Relaxed structures from a DFT study of interstitial O at the asymmetric 64° grain boundary (8 -9 1 12)/(3 2 -5 -18) in hcp Ru

They can include metastable forms and reference structures, such as a clean host or a free molecule. Learned potentials proposed many of the starting structures, and made any amorphous part.

The boundary with its guest (O2Ru286), relaxed in r2SCAN:
288
Lattice="10.6408 0 0.0047 1.3638 11.6981 -0.0075 0.0437 -5.4734 31.6856" pbc="T T T"
Ru 10.724 4.664 0.036
Ru 2.483 3.444 0.229
Ru 3.676 5.822 0.178
Ru 6.096 4.584 0.381
Ru 4.888 2.225 0.464
Ru 8.494 3.366 0.625
Ru 7.291 1.014 0.7
Ru 10.877 2.146 0.825
Ru 11.055 11.499 0.891
Ru 2.668 0.933 1.06
Ru 2.844 10.296 1.14
Ru 5.225 9.063 1.338
Ru 6.419 11.423 1.271
Ru 8.839 10.202 1.484
Ru 7.622 7.861 1.581
Ru 11.237 9.004 1.692
Ru 10.032 6.626 1.779
Ru 3.008 7.772 1.893
Ru 1.805 5.423 1.99
Ru 4.209 4.182 2.107
Ru 5.396 6.553 2.143
Ru 7.789 5.335 2.327
Ru 6.602 2.96 2.433
Ru 10.227 4.102 2.565
Ru 9.024 1.733 2.654
Ru 0.765 0.545 2.837
Ru 1.962 2.903 2.753
Ru 4.424 1.661 3.043
Ru 4.558 11.035 3.123
Ru 6.779 0.476 3.311
Ru 6.953 9.822 3.309
Ru 10.551 10.889 3.442
Ru 9.344 8.587 3.505
Ru 1.133 7.405 3.642
Ru 2.32 9.732 3.767
Ru 4.701 8.53 3.861
Ru 3.497 6.205 3.98
Ru 7.125 7.241 4.12
Ru 5.937 4.914 4.156
Ru 8.333 3.721 4.307
Ru 9.491 6.125 4.265
Ru 3.656 3.737 4.511
Ru 1.352 4.851 4.542
Ru 2.474 1.253 4.692
Ru 10.764 2.539 4.67
Ru 6.143 2.415 5.027
Ru 8.544 1.057 5.135
Ru 4.861 0.139 5.256
Ru 8.648 10.492 5.319
Ru 0.254 0.062 5.364
Ru 11.034 9.411 5.604
Ru 6.371 9.228 5.7
Ru 4.005 10.418 5.726
Ru 5.24 6.877 5.825
Ru 2.906 8.082 5.803
Ru 11.273 6.938 6.034
Ru 10.069 4.535 6.102
Ru 8.921 7.972 6.065
Ru 7.437 5.449 6.16
Ru 3.939 2.599 6.516
Ru 3.128 5.415 6.59
Ru 8.407 2.792 6.746
Ru 2.153 0.806 7.105
Ru 1.48 3.367 7.117
Ru 6.773 0.546 7.165
Ru 0.543 -1.298 7.543
Ru 6.975 7.666 7.614
Ru 6.11 3.145 7.657
Ru 10.43 1.305 7.878
Ru 4.415 8.336 7.944
Ru 6.456 10.311 7.882
O 8.341 5.092 7.986
Ru 0.885 5.807 8.027
Ru 5.41 5.701 8.114
Ru 10.712 8.54 8.143
Ru 4.485 1.059 8.373
Ru 8.736 -0.672 8.534
Ru 9.842 3.867 8.546
Ru 3.672 3.733 8.738
Ru 2.731 -0.941 8.903
Ru 9.101 6.656 8.875
Ru 7.981 1.939 9.112
Ru 3.116 6.298 9.145
Ru 8.385 9.105 9.266
Ru 1.973 1.748 9.403
Ru 7.276 4.511 9.577
Ru 2.378 8.82 9.578
Ru 6.347 -0.04 9.718
Ru 0.273 -0.274 9.949
Ru 1.366 4.21 9.915
Ru 6.613 7.094 10.026
Ru 5.601 2.552 10.181
Ru 11.268 6.899 10.276
Ru 5.953 9.644 10.38
Ru 10.249 2.259 10.467
Ru 4.918 5.121 10.625
Ru 10.607 9.45 10.627
Ru 3.873 0.537 10.81
Ru 9.555 4.898 10.931
Ru 4.26 7.705 11.008
Ru 8.541 0.294 11.069
Ru 3.227 3.111 11.273
Ru 8.871 7.464 11.308
Ru 2.175 -1.438 11.42
Ru 7.832 2.893 11.551
Ru 6.809 -1.67 11.736
Ru 2.521 5.71 11.7
Ru 1.492 1.126 11.912
Ru 7.155 5.463 12.004
Ru 1.826 8.292 12.102
Ru 6.121 0.906 12.177
Ru 0.793 3.71 12.365
Ru 6.454 8.059 12.423
Ru 10.422 -0.843 12.536
Ru 5.44 3.487 12.641
Ru 4.407 -1.078 12.82
Ru 10.751 6.305 12.777
Ru 9.727 1.724 12.994
Ru 4.743 6.077 13.071
Ru 10.069 8.879 13.184
Ru 3.722 1.495 13.282
Ru 9.038 4.308 13.432
Ru 4.058 8.638 13.49
Ru 8.008 -0.252 13.615
Ru 3.036 4.082 13.721
Ru 2.006 -0.487 13.917
Ru 8.356 6.894 13.879
Ru 7.324 2.321 14.076
Ru 2.341 6.668 14.143
Ru 6.298 -2.233 14.283
Ru 1.321 2.09 14.369
Ru 6.63 4.912 14.515
Ru 0.287 -2.462 14.57
Ru 5.609 0.337 14.71
Ru 11.272 4.68 14.811
Ru 5.942 7.484 14.941
Ru 10.24 0.101 15.007
Ru 4.919 2.918 15.159
Ru 10.576 7.26 15.228
Ru 3.893 -1.644 15.363
Ru 9.554 2.688 15.448
Ru 4.226 5.501 15.6
Ru 8.525 -1.875 15.656
Ru 3.198 0.931 15.798
Ru 8.864 5.272 15.883
Ru 3.537 8.078 16.026
Ru 7.837 0.702 16.082
Ru 2.508 3.515 16.234
Ru 8.169 7.847 16.319
Ru 1.486 -1.057 16.453
Ru 7.144 3.285 16.522
Ru 6.12 -1.281 16.741
Ru 1.822 6.102 16.675
Ru 0.791 1.523 16.871
Ru 6.454 5.866 16.972
Ru 11.776 8.665 17.112
Ru 5.432 1.291 17.166
Ru 10.741 4.113 17.313
Ru 5.765 8.436 17.399
Ru 9.721 -0.465 17.539
Ru 4.739 3.882 17.606
Ru 3.706 -0.692 17.803
Ru 10.057 6.69 17.765
Ru 9.027 2.12 17.961
Ru 4.054 6.455 18.066
Ru 8.004 -2.436 18.192
Ru 3.025 1.895 18.249
Ru 8.341 4.708 18.399
Ru 1.993 -2.676 18.497
Ru 7.319 0.126 18.61
Ru 2.335 4.479 18.688
Ru 1.311 -0.103 18.905
Ru 7.655 7.281 18.862
Ru 6.622 2.716 19.041
Ru 1.641 7.046 19.145
Ru 5.608 -1.856 19.259
Ru 11.269 2.493 19.317
Ru 5.941 5.297 19.504
Ru 10.236 -2.089 19.58
Ru 4.907 0.74 19.678
Ru 10.57 5.077 19.769
Ru 5.253 7.872 19.946
Ru 9.542 0.493 19.982
Ru 4.23 3.31 20.131
Ru 9.887 7.641 20.262
Ru 3.191 -1.261 20.374
Ru 8.835 3.092 20.409
Ru 3.521 5.908 20.613
Ru 7.802 -1.502 20.673
Ru 2.507 1.305 20.751
Ru 8.19 5.666 20.871
Ru 1.455 -3.247 21.054
Ru 7.144 1.081 21.057
Ru 1.814 3.944 21.215
Ru 6.109 -3.441 21.302
Ru 0.794 -0.696 21.406
Ru 6.461 3.65 21.501
Ru 5.449 -0.891 21.655
Ru 11.789 6.476 21.733
Ru 10.696 1.993 21.767
Ru 5.715 6.243 21.964
Ru 9.684 -2.617 22.104
Ru 4.786 1.692 22.104
Ru 10.089 4.455 22.278
Ru 3.677 -2.902 22.415
Ru 8.947 -0.095 22.536
Ru 4.081 4.264 22.57
Ru 2.961 -0.453 22.807
Ru 9.332 7.144 22.779
Ru 8.39 2.469 22.944
Ru 2.22 2.335 23.136
Ru 3.326 6.875 23.148
Ru 7.577 5.144 23.308
Ru 1.351 -2.337 23.539
Ru 6.653 0.501 23.567
Ru 7.647 -2.133 23.738
Ru 11.177 0.396 23.654
O 3.707 1.132 23.696
Ru 5.606 -4.109 23.8
Ru 1.632 4.898 23.804
Ru 5.953 3.058 24.025
Ru 5.087 -1.463 24.068
Ru 11.52 7.501 24.138
Ru 5.289 5.656 24.516
Ru 10.582 2.836 24.565
Ru 9.91 5.397 24.577
Ru 3.655 3.411 24.935
Ru 8.934 0.788 25.091
Ru 8.123 3.604 25.166
Ru 4.625 0.754 25.522
Ru 3.142 -1.769 25.616
Ru 0.789 -0.735 25.647
Ru 1.994 1.667 25.58
Ru 9.156 -1.879 25.879
Ru 6.822 -0.674 25.857
Ru 8.058 -4.215 25.956
Ru 5.692 -3.025 25.981
Ru 1.029 -3.208 26.078
Ru 11.809 6.141 26.317
Ru 3.414 -4.289 26.362
Ru 7.202 6.064 26.426
Ru 3.519 5.146 26.547
Ru 5.919 3.788 26.655
Ru 1.298 3.664 27.012
Ru 9.589 4.949 26.989
Ru 10.71 1.351 27.139
Ru 8.407 2.466 27.171
Ru 2.571 0.077 27.416
Ru 3.729 2.482 27.375
Ru 6.125 1.289 27.526
Ru 4.937 -1.038 27.562
Ru 8.566 -0.002 27.701
Ru 7.361 -2.327 27.821
Ru 9.742 -3.529 27.915
Ru 10.929 -1.202 28.04
Ru 1.511 -4.686 28.24
Ru 2.719 -2.384 28.177
Ru 5.109 -3.62 28.373
Ru 5.284 5.727 28.371
Ru 7.504 -4.832 28.558
Ru 7.638 4.541 28.639
Ru 11.297 5.658 28.845
Ru 10.1 3.299 28.929
Ru 3.039 4.47 29.028
Ru 1.835 2.1 29.117
Ru 5.46 3.243 29.248
Ru 4.273 0.868 29.354
Ru 6.667 -0.35 29.539
Ru 7.853 2.021 29.575
Ru 10.257 0.779 29.691
Ru 9.055 -1.569 29.789
Ru 2.03 -0.423 29.903
Ru 0.825 -2.802 29.99
Ru 4.441 -1.658 30.101
Ru 3.223 -3.999 30.197
Ru 6.837 -2.86 30.344
Ru 5.643 -5.22 30.411
Ru 9.218 -4.094 30.541
Ru 9.394 5.27 30.622
Ru 1.007 -5.296 30.79
Ru 1.185 4.057 30.857
Ru 4.772 5.189 30.982
Ru 3.569 2.836 31.057
Ru 7.174 3.978 31.218
Ru 5.966 1.619 31.3
Ru 8.387 0.381 31.504
Ru 9.58 2.758 31.453
Ru 1.338 1.538 31.646
